Relaxed crystal structures

Hf4ZrN4 (I4/m), relaxed in r2SCAN+rVV10:
{"group": "I4/m", "cell": {"a": 7.188, "c": 4.49}, "sites": [["Hf", "8h", 0.1926, 0.3936, 0], ["Zr", "2a", 0, 0, 0], ["N", "8h", 0.1008, 0.6933, 0]]}

Ti4TaN4 (I4/m), relaxed in r2SCAN+rVV10:
{"group": "I4/m", "cell": {"a": 6.67, "c": 4.273}, "sites": [["Ti", "8h", 0.1944, 0.3996, 0], ["Ta", "2a", 0, 0, 0], ["N", "8h", 0.1011, 0.697, 0]]}

LiTi4N4 (I4/m), relaxed in r2SCAN+rVV10:
{"group": "I4/m", "cell": {"a": 6.739, "c": 4.139}, "sites": [["Li", "2a", 0, 0, 0], ["Ti", "8h", 0.1821, 0.3816, 0], ["N", "8h", 0.1053, 0.694, 0]]}

CaLa4N4 (I4/m), relaxed in r2SCAN+rVV10:
{"group": "I4/m", "cell": {"a": 8.251, "c": 5.31}, "sites": [["Ca", "2a", 0, 0, 0], ["La", "8h", 0.1854, 0.3863, 0], ["N", "8h", 0.0942, 0.7019, 0]]}

Hf4TiN4 (I4/m), relaxed in r2SCAN+rVV10:
{"group": "I4/m", "cell": {"a": 6.993, "c": 4.542}, "sites": [["Hf", "8h", 0.1966, 0.3949, 0], ["Ti", "2a", 0, 0, 0], ["N", "8h", 0.0977, 0.702, 0]]}

Hf4MoN4 (I4/m), relaxed in r2SCAN+rVV10:
{"group": "I4/m", "cell": {"a": 6.989, "c": 4.509}, "sites": [["Hf", "8h", 0.2017, 0.3976, 0], ["Mo", "2a", 0, 0, 0], ["N", "8h", 0.1002, 0.6942, 0]]}

Ti4TaN4 (I4/m), relaxed in PBEsol:
{"group": "I4/m", "cell": {"a": 6.647, "c": 4.252}, "sites": [["Ti", "8h", 0.1921, 0.3974, 0], ["Ta", "2a", 0, 0, 0], ["N", "8h", 0.1015, 0.6971, 0]]}
